Relaxed surfaces of Pd7Se2 (P21/c)

Miller indices refer to the conventional cell with roughly a = 5.5 Å, b = 5.4 Å, c = 9.4 Å, beta = 93.6°. A slab's termination, or an adsorbate's site, needn't be the most stable one. Unless it was free, the lattice is the bulk crystal's, which may come from another functional.

A (012) slab with S added as an adsorbate (84 Pd, 1 S and 24 Se atoms), relaxed in RPBE with the first 58 atoms held:
109
Lattice="11.3495 0 0 -0.5872 14.5849 0 0 0 24.8733" pbc="T T F"
Pd -0.422 14.178 6.004
Pd 5.253 14.178 6.004
Pd 1.547 12.212 6.385
Pd 7.221 12.212 6.385
Pd 2.958 9.381 6.734
Pd 8.633 9.381 6.734
Se 0.242 3.012 6.809
Se 5.917 3.012 6.809
Pd -0.216 7.773 6.769
Pd 5.459 7.773 6.769
Pd 2.106 1.386 6.905
Pd 7.78 1.386 6.905
Se 0.58 10.066 7.084
Se 6.255 10.066 7.084
Se 3.534 6.249 7.158
Se 9.209 6.249 7.158
Se 3.093 13.925 7.16
Se 8.768 13.925 7.16
Pd 1.184 5.154 7.46
Pd 6.859 5.154 7.46
Pd 4.434 11.807 7.453
Pd 10.109 11.807 7.453
Pd 3.56 3.757 7.629
Pd 9.235 3.757 7.629
Pd 4.878 1.227 8.225
Pd 10.553 1.227 8.225
Pd 0.634 13.834 8.543
Pd 6.308 13.834 8.543
Pd 2.113 7.582 8.65
Pd 7.788 7.582 8.65
Pd 4.637 9.229 9
Pd 10.312 9.229 9
Pd 2.092 11.019 8.963
Pd 7.767 11.019 8.963
Pd 5.088 6.4 9.246
Pd 10.762 6.4 9.246
Pd -0.062 3.657 9.509
Pd 5.612 3.657 9.509
Pd 2.283 1.721 9.616
Pd 7.958 1.721 9.616
Pd 2.511 5.041 9.985
Pd 8.186 5.041 9.985
Pd 3.158 13.566 10.061
Pd 8.833 13.566 10.061
Pd -0.356 11.721 10.191
Pd 5.319 11.721 10.191
Pd 1.048 9.24 10.83
Pd 6.723 9.24 10.83
Se 0.737 13.841 10.947
Se 6.412 13.841 10.947
Se 3.47 10.153 10.995
Se 9.145 10.153 10.995
Pd 5.381 1.154 11.055
Pd 11.056 1.154 11.055
Se 1.031 6.739 11.116
Se 6.705 6.739 11.116
Se 3.763 3.051 11.163
Se 9.438 3.051 11.163
Pd 3.466 7.669 11.237
Pd 9.236 7.693 11.255
Pd 1.386 3.278 11.923
Pd 4.812 5.18 11.934
Pd 10.528 5.213 11.966
Pd 1.958 11.888 12.037
Pd 7.597 11.864 12.065
Pd 8.425 0.738 12.399
Pd 6.97 3.343 12.408
Pd 2.847 0.41 12.624
Pd 4.555 13.168 12.559
Pd 10.108 13.347 12.665
Pd 10.845 10.538 12.935
Pd 5.222 10.413 12.959
Pd 7.988 5.949 13.104
Pd 0.047 7.731 13.067
Pd 5.579 7.663 13.051
Pd 8.074 9.23 13.336
Pd 2.359 9.383 13.377
Pd 3.666 3.085 13.585
Pd 0.361 1.324 13.678
Pd 9.454 3.258 13.74
Pd 2.885 6.423 13.683
Pd 5.75 1.101 13.78
Se 0.432 3.955 14.085
Pd 0.897 12.936 14.482
Se 8.386 13.858 14.471
Pd 3.42 11.587 14.738
Se 3.451 14.015 14.725
Pd 5.338 5.368 14.809
Pd 8.927 11.501 14.753
Pd 6.226 12.63 14.769
Se 6.574 3.186 14.982
Pd 10.753 5.954 15.054
Se 6.583 10.14 15.106
Se 0.818 10.432 15.05
Pd 4.394 8.795 15.206
Pd 10.12 8.821 15.236
Pd 8.251 1.416 15.407
Pd 7.181 7.581 15.394
Pd 1.484 7.915 15.62
Pd 2.312 0.889 15.651
Pd 2.255 4.586 15.729
Pd 8.176 4.929 15.696
Pd 10.283 14.466 15.773
Pd 0.076 2.642 16.144
Se 3.599 6.655 16.095
Pd 4.418 2.732 16.201
Pd 5.696 0.188 16.349
Se 9.193 7.017 16.667
S 2.232 2.667 17.154

A (012) slab (84 Pd and 24 Se atoms), relaxed in RPBE with the first 58 atoms held:
108
Lattice="11.3495 0 0 -0.5872 14.5849 0 0 0 24.8733" pbc="T T F"
Pd -0.422 14.178 6.004
Pd 5.253 14.178 6.004
Pd 1.547 12.212 6.385
Pd 7.221 12.212 6.385
Pd 2.958 9.381 6.734
Pd 8.633 9.381 6.734
Se 0.242 3.012 6.809
Se 5.917 3.012 6.809
Pd -0.216 7.773 6.769
Pd 5.459 7.773 6.769
Pd 2.106 1.386 6.905
Pd 7.78 1.386 6.905
Se 0.58 10.066 7.084
Se 6.255 10.066 7.084
Se 3.534 6.249 7.158
Se 9.209 6.249 7.158
Se 3.093 13.925 7.16
Se 8.768 13.925 7.16
Pd 1.184 5.154 7.46
Pd 6.859 5.154 7.46
Pd 4.434 11.807 7.453
Pd 10.109 11.807 7.453
Pd 3.56 3.757 7.629
Pd 9.235 3.757 7.629
Pd 4.878 1.227 8.225
Pd 10.553 1.227 8.225
Pd 0.634 13.834 8.543
Pd 6.308 13.834 8.543
Pd 2.113 7.582 8.65
Pd 7.788 7.582 8.65
Pd 4.637 9.229 9
Pd 10.312 9.229 9
Pd 2.092 11.019 8.963
Pd 7.767 11.019 8.963
Pd 5.088 6.4 9.246
Pd 10.762 6.4 9.246
Pd -0.062 3.657 9.509
Pd 5.612 3.657 9.509
Pd 2.283 1.721 9.616
Pd 7.958 1.721 9.616
Pd 2.511 5.041 9.985
Pd 8.186 5.041 9.985
Pd 3.158 13.566 10.061
Pd 8.833 13.566 10.061
Pd -0.356 11.721 10.191
Pd 5.319 11.721 10.191
Pd 1.048 9.24 10.83
Pd 6.723 9.24 10.83
Se 0.737 13.841 10.947
Se 6.412 13.841 10.947
Se 3.47 10.153 10.995
Se 9.145 10.153 10.995
Pd 5.381 1.154 11.055
Pd 11.056 1.154 11.055
Se 1.031 6.739 11.116
Se 6.705 6.739 11.116
Se 3.763 3.051 11.163
Se 9.438 3.051 11.163
Pd 9.183 7.716 11.322
Pd 3.437 7.687 11.391
Pd 10.524 5.225 11.925
Pd 1.391 3.392 12.004
Pd 4.815 5.164 11.957
Pd 1.996 11.882 12.039
Pd 7.594 11.866 12.036
Pd 6.97 3.293 12.255
Pd 8.464 0.713 12.412
Pd 2.844 0.382 12.618
Pd 4.61 13.138 12.609
Pd 10.137 13.352 12.672
Pd 10.79 10.497 12.845
Pd 5.062 10.307 12.93
Pd 7.976 5.855 13.098
Pd 5.658 7.591 13.073
Pd 0.027 7.72 13.054
Pd 7.933 9.5 13.533
Pd 3.744 2.943 13.564
Pd 2.599 6.008 13.593
Pd 2.135 9.559 13.635
Pd 0.303 1.35 13.657
Pd 9.447 3.295 13.684
Pd 5.836 1.032 13.754
Se 0.496 3.811 14.276
Pd 1.017 12.937 14.469
Se 8.358 13.78 14.47
Pd 6.459 12.247 14.691
Se 6.648 3.177 14.799
Pd 3.58 11.679 14.829
Se 3.403 14.12 14.794
Pd 5.217 5.28 14.864
Pd 10.599 5.839 14.907
Pd 9.382 11.59 14.953
Pd 4.13 8.344 15.11
Pd 10.015 8.723 15.211
Se 6.118 9.818 15.214
Se 0.422 10.586 15.175
Pd 8.341 1.396 15.389
Pd 7.202 7.486 15.397
Pd 2.241 1.096 15.534
Pd 1.32 7.683 15.546
Pd 8.117 4.861 15.741
Pd 10.324 14.359 15.709
Pd 2.423 3.925 15.784
Pd 4.753 2.392 16.1
Se 3.245 6.256 16.068
Pd 11.073 2.522 16.153
Pd 5.397 14.367 16.193
Se 9.213 6.919 16.682

A (012) slab with S added as an adsorbate (84 Pd, 1 S and 24 Se atoms), relaxed in RPBE with the first 58 atoms held:
109
Lattice="11.3495 0 0 -0.5872 14.5849 0 0 0 24.8733" pbc="T T F"
Pd -0.422 14.178 6.004
Pd 5.253 14.178 6.004
Pd 1.547 12.212 6.385
Pd 7.221 12.212 6.385
Pd 2.958 9.381 6.734
Pd 8.633 9.381 6.734
Se 0.242 3.012 6.809
Se 5.917 3.012 6.809
Pd -0.216 7.773 6.769
Pd 5.459 7.773 6.769
Pd 2.106 1.386 6.905
Pd 7.78 1.386 6.905
Se 0.58 10.066 7.084
Se 6.255 10.066 7.084
Se 3.534 6.249 7.158
Se 9.209 6.249 7.158
Se 3.093 13.925 7.16
Se 8.768 13.925 7.16
Pd 1.184 5.154 7.46
Pd 6.859 5.154 7.46
Pd 4.434 11.807 7.453
Pd 10.109 11.807 7.453
Pd 3.56 3.757 7.629
Pd 9.235 3.757 7.629
Pd 4.878 1.227 8.225
Pd 10.553 1.227 8.225
Pd 0.634 13.834 8.543
Pd 6.308 13.834 8.543
Pd 2.113 7.582 8.65
Pd 7.788 7.582 8.65
Pd 4.637 9.229 9
Pd 10.312 9.229 9
Pd 2.092 11.019 8.963
Pd 7.767 11.019 8.963
Pd 5.088 6.4 9.246
Pd 10.762 6.4 9.246
Pd -0.062 3.657 9.509
Pd 5.612 3.657 9.509
Pd 2.283 1.721 9.616
Pd 7.958 1.721 9.616
Pd 2.511 5.041 9.985
Pd 8.186 5.041 9.985
Pd 3.158 13.566 10.061
Pd 8.833 13.566 10.061
Pd -0.356 11.721 10.191
Pd 5.319 11.721 10.191
Pd 1.048 9.24 10.83
Pd 6.723 9.24 10.83
Se 0.737 13.841 10.947
Se 6.412 13.841 10.947
Se 3.47 10.153 10.995
Se 9.145 10.153 10.995
Pd 5.381 1.154 11.055
Pd 11.056 1.154 11.055
Se 1.031 6.739 11.116
Se 6.705 6.739 11.116
Se 3.763 3.051 11.163
Se 9.438 3.051 11.163
Pd 3.495 7.642 11.201
Pd 9.217 7.678 11.186
Pd 4.917 5.205 11.92
Pd 10.474 5.174 11.922
Pd 1.332 3.359 12.005
Pd 1.968 11.86 11.995
Pd 7.599 11.857 12.026
Pd 8.37 0.782 12.337
Pd 7.175 3.496 12.264
Pd 2.69 0.758 12.378
Pd 4.306 13.397 12.791
Pd 9.829 13.471 12.858
Pd 5.56 7.755 12.998
Pd 5.187 10.549 13.012
Pd 10.905 10.539 13.014
Pd 2.289 5.823 13.096
Pd -0.088 7.674 13.069
Pd 8.115 6.12 13.284
Pd 2.428 9.219 13.283
Pd 8.043 9.188 13.271
Pd 10.328 2.618 13.413
Pd 3.801 3.298 13.575
Pd 5.868 1.333 13.729
Pd 1.042 13.231 14.126
Pd 6.812 13.442 14.175
Pd 1.468 2.417 14.556
Se 6.105 3.648 14.614
Pd -0.121 5.114 14.636
Pd 8.734 11.437 14.675
Pd 3.11 11.493 14.706
Pd 4.868 5.799 14.835
Pd 3.529 0.412 15.04
Pd 9.394 0.548 15.057
Pd 8.535 3.963 15.11
Se 0.914 9.989 15.076
Se 6.562 10.085 15.058
Pd 9.969 8.77 15.203
Pd 1.551 7.517 15.348
Pd 4.352 8.693 15.251
Se 10.283 13.188 15.334
Se 4.641 13.328 15.345
Se 9.331 6.405 15.457
Pd 7.103 7.676 15.463
Pd 2.391 4.785 15.823
Pd 6.615 0.744 16.232
Pd 4.362 2.748 16.223
Pd 0.983 0.343 16.271
Pd 10.764 2.731 16.343
S 8.508 2.097 16.539
Se 3.504 6.831 16.638
Se 1.955 2.539 17.003

A (012) slab with S added as an adsorbate (84 Pd, 1 S and 24 Se atoms), relaxed in RPBE with the first 58 atoms held:
109
Lattice="11.3495 0 0 -0.5872 14.5849 0 0 0 24.8733" pbc="T T F"
Pd -0.422 14.178 6.004
Pd 5.253 14.178 6.004
Pd 1.547 12.212 6.385
Pd 7.221 12.212 6.385
Pd 2.958 9.381 6.734
Pd 8.633 9.381 6.734
Se 0.242 3.012 6.809
Se 5.917 3.012 6.809
Pd -0.216 7.773 6.769
Pd 5.459 7.773 6.769
Pd 2.106 1.386 6.905
Pd 7.78 1.386 6.905
Se 0.58 10.066 7.084
Se 6.255 10.066 7.084
Se 3.534 6.249 7.158
Se 9.209 6.249 7.158
Se 3.093 13.925 7.16
Se 8.768 13.925 7.16
Pd 1.184 5.154 7.46
Pd 6.859 5.154 7.46
Pd 4.434 11.807 7.453
Pd 10.109 11.807 7.453
Pd 3.56 3.757 7.629
Pd 9.235 3.757 7.629
Pd 4.878 1.227 8.225
Pd 10.553 1.227 8.225
Pd 0.634 13.834 8.543
Pd 6.308 13.834 8.543
Pd 2.113 7.582 8.65
Pd 7.788 7.582 8.65
Pd 4.637 9.229 9
Pd 10.312 9.229 9
Pd 2.092 11.019 8.963
Pd 7.767 11.019 8.963
Pd 5.088 6.4 9.246
Pd 10.762 6.4 9.246
Pd -0.062 3.657 9.509
Pd 5.612 3.657 9.509
Pd 2.283 1.721 9.616
Pd 7.958 1.721 9.616
Pd 2.511 5.041 9.985
Pd 8.186 5.041 9.985
Pd 3.158 13.566 10.061
Pd 8.833 13.566 10.061
Pd -0.356 11.721 10.191
Pd 5.319 11.721 10.191
Pd 1.048 9.24 10.83
Pd 6.723 9.24 10.83
Se 0.737 13.841 10.947
Se 6.412 13.841 10.947
Se 3.47 10.153 10.995
Se 9.145 10.153 10.995
Pd 5.381 1.154 11.055
Pd 11.056 1.154 11.055
Se 1.031 6.739 11.116
Se 6.705 6.739 11.116
Se 3.763 3.051 11.163
Se 9.438 3.051 11.163
Pd 9.209 7.687 11.19
Pd 3.482 7.653 11.264
Pd 10.606 5.232 11.882
Pd 4.896 5.113 11.995
Pd 1.336 3.25 12.057
Pd 7.645 11.896 12.085
Pd 1.891 11.971 12.126
Pd 2.862 0.682 12.288
Pd 7.085 3.205 12.338
Pd 8.414 0.545 12.492
Pd 4.482 13.276 12.488
Pd 10.16 13.286 12.592
Pd 8.063 5.849 12.963
Pd -0.054 7.747 13.013
Pd 5.612 7.691 13.01
Pd 5.211 10.491 13.017
Pd 10.855 10.476 12.954
Pd 2.214 5.741 13.055
Pd 8.069 9.239 13.281
Pd 2.477 9.492 13.391
Pd 9.945 3.198 13.499
Pd 0.488 1.106 13.771
Pd 3.566 3.127 13.796
Pd 5.635 0.942 13.967
Pd 6.427 12.78 14.479
Se 6.034 3.496 14.565
Pd 3.328 11.953 14.601
Pd 8.89 11.397 14.745
Pd 0.58 12.554 14.696
Pd 10.78 5.644 14.805
Pd 4.866 5.678 14.815
Pd 2.945 0.153 15.009
Pd 8.042 2.016 14.971
Pd 8.878 14.193 14.963
Se 0.786 9.982 15.088
Se 6.529 10.01 15.074
Pd 4.378 8.559 15.229
Pd 9.984 8.652 15.218
Pd 1.575 7.543 15.263
Pd 7.285 7.487 15.298
Pd 8.132 4.742 15.433
Se 1.723 2.307 15.545
Pd 2.041 4.766 15.636
Se 4.521 13.786 15.7
Pd 10.674 3.082 16.089
Se 10.215 12.626 16.411
Pd 0.299 0.386 16.491
Se 9.299 6.635 16.463
Se 3.436 6.673 16.548
Pd 7.205 0.034 16.669
S 9.347 1.211 16.721

A (012) slab with S added as an adsorbate (84 Pd, 1 S and 24 Se atoms), relaxed in RPBE with the first 58 atoms held:
109
Lattice="11.3495 0 0 -0.5872 14.5849 0 0 0 24.8733" pbc="T T F"
Pd -0.422 14.178 6.004
Pd 5.253 14.178 6.004
Pd 1.547 12.212 6.385
Pd 7.221 12.212 6.385
Pd 2.958 9.381 6.734
Pd 8.633 9.381 6.734
Se 0.242 3.012 6.809
Se 5.917 3.012 6.809
Pd -0.216 7.773 6.769
Pd 5.459 7.773 6.769
Pd 2.106 1.386 6.905
Pd 7.78 1.386 6.905
Se 0.58 10.066 7.084
Se 6.255 10.066 7.084
Se 3.534 6.249 7.158
Se 9.209 6.249 7.158
Se 3.093 13.925 7.16
Se 8.768 13.925 7.16
Pd 1.184 5.154 7.46
Pd 6.859 5.154 7.46
Pd 4.434 11.807 7.453
Pd 10.109 11.807 7.453
Pd 3.56 3.757 7.629
Pd 9.235 3.757 7.629
Pd 4.878 1.227 8.225
Pd 10.553 1.227 8.225
Pd 0.634 13.834 8.543
Pd 6.308 13.834 8.543
Pd 2.113 7.582 8.65
Pd 7.788 7.582 8.65
Pd 4.637 9.229 9
Pd 10.312 9.229 9
Pd 2.092 11.019 8.963
Pd 7.767 11.019 8.963
Pd 5.088 6.4 9.246
Pd 10.762 6.4 9.246
Pd -0.062 3.657 9.509
Pd 5.612 3.657 9.509
Pd 2.283 1.721 9.616
Pd 7.958 1.721 9.616
Pd 2.511 5.041 9.985
Pd 8.186 5.041 9.985
Pd 3.158 13.566 10.061
Pd 8.833 13.566 10.061
Pd -0.356 11.721 10.191
Pd 5.319 11.721 10.191
Pd 1.048 9.24 10.83
Pd 6.723 9.24 10.83
Se 0.737 13.841 10.947
Se 6.412 13.841 10.947
Se 3.47 10.153 10.995
Se 9.145 10.153 10.995
Pd 5.381 1.154 11.055
Pd 11.056 1.154 11.055
Se 1.031 6.739 11.116
Se 6.705 6.739 11.116
Se 3.763 3.051 11.163
Se 9.438 3.051 11.163
Pd 3.514 7.686 11.249
Pd 9.244 7.697 11.27
Pd 4.87 5.198 11.911
Pd 10.589 5.203 11.931
Pd 1.865 11.882 12.07
Pd 7.538 11.855 12.07
Pd 1.421 3.144 12.182
Pd 6.953 3.291 12.244
Pd 8.516 0.683 12.331
Pd 4.486 13.253 12.486
Pd 2.807 0.448 12.638
Pd 10.123 13.199 12.574
Pd 10.743 10.356 12.939
Pd 2.319 5.741 12.977
Pd 5.144 10.472 13.018
Pd 8.005 5.914 13.113
Pd 5.607 7.639 13.072
Pd 0.075 7.659 13.114
Pd 7.981 9.189 13.344
Pd 2.483 9.452 13.409
Pd 4.202 2.976 13.507
Pd 9.436 3.337 13.623
Pd 6.161 0.816 13.836
Pd 11.259 1.209 13.792
Se 0.785 3.705 14.535
Pd 8.757 11.51 14.644
Pd 3.206 11.967 14.582
Se 6.864 3.105 14.746
Pd 6.045 12.536 14.688
Pd 5.52 5.359 14.826
Pd 0.281 12.197 14.9
Se 9.566 13.794 14.957
Se 1.922 14.038 15.025
Pd 10.867 5.768 15.061
Se 0.75 9.72 15.099
Pd 8.59 1.186 15.235
Pd 2.378 1.927 15.25
Pd 9.93 8.561 15.192
Se 6.586 10.119 15.156
Pd 1.964 7.4 15.253
Pd 4.499 8.742 15.252
Pd 2.833 4.709 15.508
Pd 7.267 7.519 15.48
Pd 8.327 4.786 15.763
Pd 4.623 0.032 15.993
S 6.299 14.375 16.026
Pd 4.884 2.833 16.128
Pd 10.595 2.878 16.18
Pd 0.472 0.234 16.384
Se 4.049 6.644 16.404
Se 9.27 6.799 16.747

A (012) slab with S added as an adsorbate (84 Pd, 1 S and 24 Se atoms), relaxed in RPBE with the first 58 atoms held:
109
Lattice="11.3495 0 0 -0.5872 14.5849 0 0 0 24.8733" pbc="T T F"
Pd -0.422 14.178 6.004
Pd 5.253 14.178 6.004
Pd 1.547 12.212 6.385
Pd 7.221 12.212 6.385
Pd 2.958 9.381 6.734
Pd 8.633 9.381 6.734
Se 0.242 3.012 6.809
Se 5.917 3.012 6.809
Pd -0.216 7.773 6.769
Pd 5.459 7.773 6.769
Pd 2.106 1.386 6.905
Pd 7.78 1.386 6.905
Se 0.58 10.066 7.084
Se 6.255 10.066 7.084
Se 3.534 6.249 7.158
Se 9.209 6.249 7.158
Se 3.093 13.925 7.16
Se 8.768 13.925 7.16
Pd 1.184 5.154 7.46
Pd 6.859 5.154 7.46
Pd 4.434 11.807 7.453
Pd 10.109 11.807 7.453
Pd 3.56 3.757 7.629
Pd 9.235 3.757 7.629
Pd 4.878 1.227 8.225
Pd 10.553 1.227 8.225
Pd 0.634 13.834 8.543
Pd 6.308 13.834 8.543
Pd 2.113 7.582 8.65
Pd 7.788 7.582 8.65
Pd 4.637 9.229 9
Pd 10.312 9.229 9
Pd 2.092 11.019 8.963
Pd 7.767 11.019 8.963
Pd 5.088 6.4 9.246
Pd 10.762 6.4 9.246
Pd -0.062 3.657 9.509
Pd 5.612 3.657 9.509
Pd 2.283 1.721 9.616
Pd 7.958 1.721 9.616
Pd 2.511 5.041 9.985
Pd 8.186 5.041 9.985
Pd 3.158 13.566 10.061
Pd 8.833 13.566 10.061
Pd -0.356 11.721 10.191
Pd 5.319 11.721 10.191
Pd 1.048 9.24 10.83
Pd 6.723 9.24 10.83
Se 0.737 13.841 10.947
Se 6.412 13.841 10.947
Se 3.47 10.153 10.995
Se 9.145 10.153 10.995
Pd 5.381 1.154 11.055
Pd 11.056 1.154 11.055
Se 1.031 6.739 11.116
Se 6.705 6.739 11.116
Se 3.763 3.051 11.163
Se 9.438 3.051 11.163
Pd 9.175 7.601 11.146
Pd 3.549 7.678 11.376
Pd 10.574 5.152 11.892
Pd 1.376 3.291 11.964
Pd 4.811 5.15 12.012
Pd 7.552 11.83 12.046
Pd 2.01 11.946 12.026
Pd 6.963 3.329 12.069
Pd 2.894 0.597 12.3
Pd 8.334 0.85 12.329
Pd 4.595 13.211 12.573
Pd 10.866 10.718 12.917
Pd 9.75 13.493 12.871
Pd -0.168 7.868 13.006
Pd 5.152 10.376 12.97
Pd 2.052 5.749 13.118
Pd 8.104 5.829 13.184
Pd 5.809 7.613 13.228
Pd 8.253 9.168 13.24
Pd 2.339 9.419 13.348
Pd 5.74 1.159 13.731
Pd 9.46 3.253 13.653
Pd 0.674 1.42 13.8
Pd 3.64 3.128 13.774
Pd 6.974 13.531 14.184
Pd 0.766 13.054 14.321
Pd 10.952 5.605 14.595
Pd 4.281 5.746 14.701
Pd 8.617 11.414 14.723
Pd 3.346 11.884 14.652
Pd 6.604 3.526 14.851
Pd 3.302 0.32 15.018
Pd 9.554 0.75 14.952
Se 6.589 9.784 15.047
Se 1.102 10.675 15.005
Se 6.614 5.938 15.165
Pd 4.199 8.745 15.238
Pd 10.412 9.254 15.29
Pd 1.436 7.672 15.381
Se 4.841 13.787 15.355
Pd 8.166 7.772 15.622
Se 9.975 13.222 15.551
Se 2.019 2.431 15.666
Pd 1.97 4.874 15.858
S 8.624 2.683 15.96
Pd 10.975 3.134 16.014
Pd 8.738 5.032 16.128
Pd 7.006 1.007 16.189
Pd 0.749 0.397 16.399
Se 10.396 7.041 16.489
Se 3.341 6.903 16.649

A (113) slab with O added as an adsorbate (1 O, 42 Pd and 12 Se atoms), relaxed in RPBE with the first 29 atoms held:
55
Lattice="7.877 0 0 3.0665 15.5733 0 0 0 20.9501" pbc="T T F"
Se 5.98 2.15 5.747
Se 9.148 13.186 6.307
Pd 2.854 0.451 6.366
Pd 3.514 14.293 6.623
Pd 7.071 4.246 6.658
Pd 1.774 5.785 6.698
Pd 6.545 9.918 6.721
Pd 8.147 1.567 6.844
Pd 3.98 3.059 6.807
Pd 9.306 10.746 6.853
Pd 7.122 7.184 7.044
Pd 3.973 8.557 6.97
Pd 6.698 13.121 6.959
Pd 5.618 0.073 7.111
Se 9.354 8.277 7.094
Pd 4.189 11.598 7.075
Pd 4.719 5.756 7.304
Se 1.624 3.513 7.477
Se 5.267 14.807 8.332
Pd 10.017 12.976 8.712
Pd 6.012 2.886 8.796
Se 5.342 10.24 8.784
Pd 2.708 6.954 8.998
Pd 7.578 11.346 8.978
Pd 3.382 1.336 9.054
Pd 0 0 9.225
Pd 8.07 5.498 9.181
Pd 5.472 7.787 9.225
Pd 2.873 10.075 9.269
Pd 8.193 8.589 9.228
Pd 3.296 4.247 9.333
Pd 7.615 14.297 9.376
Se 5.637 5.269 9.54
Pd 4.869 12.736 9.633
Pd 1 2.619 9.77
Se 5.666 0.822 10.203
Se 9.248 11.984 10.966
Pd 6.382 9.848 11.239
Pd 6.792 3.957 11.343
Pd 5.367 15.455 11.326
Pd 4.237 2.562 11.442
Pd 7.081 7.016 11.404
Se 1.678 7.128 11.352
Pd 3.834 8.351 11.445
Pd 2.804 13.923 11.538
Pd 1.696 4.695 11.633
Pd 4.446 5.608 11.599
Pd 9.168 9.639 11.597
Pd 6.898 12.623 11.601
Pd 7.491 1.233 11.823
Pd 3.838 11.341 11.911
Pd 8.122 15.114 12.12
Se 1.85 2.28 12.216
O 4.854 9.679 12.55
Se 4.917 13.472 12.772

A (113) slab with O added as an adsorbate (1 O, 42 Pd and 12 Se atoms), relaxed in RPBE with the first 29 atoms held:
55
Lattice="7.877 0 0 3.0665 15.5733 0 0 0 20.9501" pbc="T T F"
Se 5.98 2.15 5.747
Se 9.148 13.186 6.307
Pd 2.854 0.451 6.366
Pd 3.514 14.293 6.623
Pd 7.071 4.246 6.658
Pd 1.774 5.785 6.698
Pd 6.545 9.918 6.721
Pd 8.147 1.567 6.844
Pd 3.98 3.059 6.807
Pd 9.306 10.746 6.853
Pd 7.122 7.184 7.044
Pd 3.973 8.557 6.97
Pd 6.698 13.121 6.959
Pd 5.618 0.073 7.111
Se 9.354 8.277 7.094
Pd 4.189 11.598 7.075
Pd 4.719 5.756 7.304
Se 1.624 3.513 7.477
Se 5.267 14.807 8.332
Pd 10.017 12.976 8.712
Pd 6.012 2.886 8.796
Se 5.342 10.24 8.784
Pd 2.708 6.954 8.998
Pd 7.578 11.346 8.978
Pd 3.382 1.336 9.054
Pd 0 0 9.225
Pd 8.07 5.498 9.181
Pd 5.472 7.787 9.225
Pd 2.873 10.075 9.269
Pd 3.305 4.231 9.313
Pd 8.257 8.601 9.338
Pd 7.572 14.32 9.44
Se 5.64 5.265 9.525
Pd 4.877 12.633 9.651
Pd 0.993 2.661 9.758
Se 5.716 0.901 10.296
Se 9.115 12.887 11.017
Pd 6.279 9.842 11.11
Pd 6.741 4.01 11.347
Se 1.56 7.298 11.283
Pd 4.215 2.588 11.429
Pd 4.329 5.92 11.424
Pd 6.981 7.057 11.449
Pd 9.03 10.488 11.418
Pd 1.672 4.857 11.539
Pd 3.768 8.617 11.459
Pd 2.553 0.131 11.582
Pd 3.299 14.029 11.626
Pd 6.812 12.606 11.72
Pd 7.611 1.276 11.836
Pd 8.336 15.049 12.214
Se 1.855 2.499 12.303
Pd 4.368 11.545 12.317
O 2.921 10.151 12.486
Se 5.22 13.746 13.138

A (113) slab with CO added as an adsorbate (1 C, 1 O, 42 Pd and 12 Se atoms), relaxed in RPBE with the first 29 atoms held:
56
Lattice="7.877 0 0 3.0665 15.5733 0 0 0 20.9501" pbc="T T F"
Se 5.98 2.15 5.747
Se 9.148 13.186 6.307
Pd 2.854 0.451 6.366
Pd 3.514 14.293 6.623
Pd 7.071 4.246 6.658
Pd 1.774 5.785 6.698
Pd 6.545 9.918 6.721
Pd 8.147 1.567 6.844
Pd 3.98 3.059 6.807
Pd 9.306 10.746 6.853
Pd 7.122 7.184 7.044
Pd 3.973 8.557 6.97
Pd 6.698 13.121 6.959
Pd 5.618 0.073 7.111
Se 9.354 8.277 7.094
Pd 4.189 11.598 7.075
Pd 4.719 5.756 7.304
Se 1.624 3.513 7.477
Se 5.267 14.807 8.332
Pd 10.017 12.976 8.712
Pd 6.012 2.886 8.796
Se 5.342 10.24 8.784
Pd 2.708 6.954 8.998
Pd 7.578 11.346 8.978
Pd 3.382 1.336 9.054
Pd 0 0 9.225
Pd 8.07 5.498 9.181
Pd 5.472 7.787 9.225
Pd 2.873 10.075 9.269
Pd 8.181 8.589 9.199
Pd 3.297 4.243 9.32
Pd 7.614 14.3 9.38
Se 5.651 5.271 9.522
Pd 4.894 12.744 9.613
Pd 0.993 2.62 9.768
Se 5.667 0.827 10.218
Se 9.243 11.986 10.957
Pd 6.769 3.974 11.344
Pd 6.342 9.814 11.264
Pd 5.381 15.501 11.319
Pd 4.221 2.567 11.434
Pd 7.174 7.04 11.403
Pd 4.427 5.709 11.533
Se 1.794 7.157 11.468
Pd 3.924 8.491 11.489
Pd 2.842 13.901 11.52
Pd 1.694 4.713 11.6
Pd 9.144 9.626 11.55
Pd 6.888 12.606 11.61
Pd 7.497 1.233 11.829
Pd 4.013 11.328 11.904
Pd 8.136 15.087 12.118
Se 1.834 2.315 12.222
C 4.959 9.695 12.832
Se 4.956 13.546 12.791
O 5.138 9.527 13.996

A (113) slab with CO added as an adsorbate (1 C, 1 O, 42 Pd and 12 Se atoms), relaxed in RPBE with the first 29 atoms held:
56
Lattice="7.877 0 0 3.0665 15.5733 0 0 0 20.9501" pbc="T T F"
Se 5.98 2.15 5.747
Se 9.148 13.186 6.307
Pd 2.854 0.451 6.366
Pd 3.514 14.293 6.623
Pd 7.071 4.246 6.658
Pd 1.774 5.785 6.698
Pd 6.545 9.918 6.721
Pd 8.147 1.567 6.844
Pd 3.98 3.059 6.807
Pd 9.306 10.746 6.853
Pd 7.122 7.184 7.044
Pd 3.973 8.557 6.97
Pd 6.698 13.121 6.959
Pd 5.618 0.073 7.111
Se 9.354 8.277 7.094
Pd 4.189 11.598 7.075
Pd 4.719 5.756 7.304
Se 1.624 3.513 7.477
Se 5.267 14.807 8.332
Pd 10.017 12.976 8.712
Pd 6.012 2.886 8.796
Se 5.342 10.24 8.784
Pd 2.708 6.954 8.998
Pd 7.578 11.346 8.978
Pd 3.382 1.336 9.054
Pd 0 0 9.225
Pd 8.07 5.498 9.181
Pd 5.472 7.787 9.225
Pd 2.873 10.075 9.269
Pd 8.209 8.596 9.185
Pd 3.275 4.241 9.322
Pd 7.646 14.316 9.421
Se 5.65 5.272 9.536
Pd 0.906 2.616 9.602
Pd 4.951 12.788 9.683
Se 5.698 0.861 10.318
Se 9.368 11.764 10.9
Pd 6.325 9.792 11.207
Pd 6.778 3.98 11.339
Pd 5.419 15.414 11.333
Pd 3.839 8.428 11.359
Pd 4.158 2.529 11.462
Se 2.024 6.748 11.455
Pd 7.272 7.101 11.486
Pd 10.609 13.904 11.495
Pd 4.399 5.607 11.594
Pd 7.038 12.509 11.612
Pd 1.722 4.296 11.684
Pd 9.036 9.363 11.711
Pd 3.864 11.246 11.734
Pd 7.703 1.303 11.766
Pd 8.127 15.056 12.16
Se 2.018 2.033 12.647
Se 4.939 13.32 12.608
C 7.217 8.804 12.743
O 7.109 8.772 13.925
